Relaxed structures: C2/m Ga4GeO8(001) on F-43m InP(110)

4 cells of Ga4GeO8(001) on 3 of InP(110), with [010] along [001]; the film is strained by +2.5% and −2.1% in the plane and −0.1% along its normal. The learned potential PET-MAD placed the film on the substrate, for up to three pairs of terminations. DFT then relaxed up to 6 Å on each side of the interface, with the rest of the substrate held and the rest of the film rigid, and the same atoms of each slab alone.

The strained slab of C2/m Ga4GeO8(001) alone (48 Ga, 12 Ge and 96 O atoms), relaxed in r2SCAN+rVV10:
156
Lattice="0 5.886 0 -12.4861 0 0 0 0 35.84" pbc="T T F"
O -5.091 1.247 6.753
O -11.334 2.719 6.753
O -5.091 4.19 6.753
O -11.334 5.662 6.753
O -1.615 1.242 7.431
O -7.858 2.714 7.431
O -1.615 4.186 7.431
O -7.857 5.657 7.431
Ga -6.674 1.242 7.621
Ga -0.431 2.714 7.622
Ga -6.674 4.185 7.621
Ga -0.431 5.657 7.622
Ga -3.573 1.243 7.755
Ga -9.816 2.715 7.755
Ga -3.572 4.186 7.755
Ga -9.815 5.658 7.755
O -9.955 1.243 8.847
O -3.712 2.715 8.847
O -9.955 4.186 8.847
O -3.712 5.657 8.847
O -6.017 1.241 9.463
O -12.261 2.712 9.463
O -6.017 4.184 9.462
O -12.261 5.655 9.463
Ge -11.282 1.242 10.239
Ge -5.039 2.713 10.238
Ge -11.282 4.184 10.239
Ge -5.039 5.656 10.238
O -4.006 1.243 10.894
O -10.249 2.714 10.894
O -4.006 4.186 10.894
O -10.249 5.657 10.894
O -12.198 1.238 11.842
O -5.955 2.709 11.842
O -12.198 4.181 11.842
O -5.954 5.652 11.842
Ga -3.036 1.255 12.42
Ga -9.279 2.727 12.42
Ga -3.036 4.198 12.42
Ga -9.279 5.67 12.42
O -8.224 1.256 12.585
O -1.981 2.728 12.585
O -8.224 4.199 12.585
O -1.981 5.671 12.585
Ga -6.3 1.234 13.02
Ga -0.057 2.705 13.02
Ga -6.3 4.177 13.02
Ga -0.057 5.648 13.02
O -4.305 1.231 13.797
O -10.548 2.703 13.797
O -4.305 4.174 13.797
O -10.548 5.646 13.797
O -0.246 1.234 14.371
O -6.489 2.706 14.371
O -0.246 4.177 14.371
O -6.489 5.649 14.371
Ga -10.738 1.232 15.149
Ga -4.495 2.703 15.149
Ga -10.738 4.175 15.149
Ga -4.495 5.646 15.149
O -8.813 1.213 15.584
O -2.57 2.685 15.584
O -8.813 4.156 15.584
O -2.57 5.628 15.584
Ga -1.517 1.216 15.748
Ga -7.76 2.687 15.748
Ga -1.517 4.159 15.748
Ga -7.76 5.63 15.748
O -4.949 1.234 16.269
O -11.192 2.706 16.269
O -4.949 4.177 16.269
O -11.192 5.649 16.269
O -0.626 1.233 17.37
O -6.87 2.705 17.37
O -0.626 4.176 17.37
O -6.87 5.648 17.37
Ge -5.745 1.238 17.925
Ge -11.988 2.71 17.925
Ge -5.745 4.181 17.925
Ge -11.988 5.653 17.925
O -10.862 1.239 18.478
O -4.619 2.711 18.478
O -10.862 4.182 18.478
O -4.619 5.654 18.478
O -6.542 1.232 19.581
O -0.299 2.704 19.581
O -6.542 4.175 19.581
O -0.299 5.647 19.581
Ga -9.975 1.255 20.102
Ga -3.732 2.727 20.102
Ga -9.975 4.198 20.102
Ga -3.732 5.67 20.102
O -2.677 1.256 20.266
O -8.92 2.728 20.266
O -2.677 4.199 20.266
O -8.92 5.671 20.266
Ga -0.753 1.234 20.702
Ga -6.996 2.705 20.702
Ga -0.753 4.177 20.702
Ga -6.996 5.648 20.702
O -11.244 1.231 21.479
O -5.001 2.703 21.479
O -11.244 4.174 21.479
O -5.001 5.646 21.479
O -7.185 1.234 22.052
O -0.942 2.706 22.052
O -7.185 4.177 22.052
O -0.942 5.649 22.052
Ga -5.191 1.232 22.83
Ga -11.434 2.703 22.83
Ga -5.191 4.175 22.83
Ga -11.434 5.646 22.83
O -3.266 1.213 23.266
O -9.509 2.685 23.266
O -3.266 4.156 23.266
O -9.509 5.628 23.266
Ga -8.456 1.216 23.429
Ga -2.213 2.687 23.429
Ga -8.456 4.159 23.429
Ga -2.213 5.63 23.429
O -11.888 1.234 23.95
O -5.645 2.706 23.95
O -11.888 4.177 23.95
O -5.645 5.649 23.95
O -7.526 1.228 24.979
O -1.283 2.7 24.979
O -7.526 4.171 24.979
O -1.283 5.643 24.979
Ge -0.239 1.231 25.605
Ge -6.482 2.703 25.605
Ge -0.239 4.174 25.605
Ge -6.482 5.646 25.605
O -5.479 1.231 26.363
O -11.722 2.703 26.363
O -5.479 4.174 26.363
O -11.722 5.646 26.363
O -1.537 1.227 27.015
O -7.78 2.698 27.015
O -1.537 4.17 27.015
O -7.78 5.641 27.015
Ga -7.907 1.227 28.102
Ga -1.664 2.698 28.102
Ga -7.907 4.17 28.102
Ga -1.664 5.641 28.102
Ga -4.817 1.232 28.21
Ga -11.06 2.703 28.21
Ga -4.817 4.175 28.21
Ga -11.06 5.646 28.21
O -9.88 1.23 28.409
O -3.637 2.702 28.409
O -9.88 4.173 28.409
O -3.637 5.645 28.409
O -6.39 1.218 29.095
O -0.147 2.689 29.095
O -6.39 4.161 29.095
O -0.147 5.633 29.095
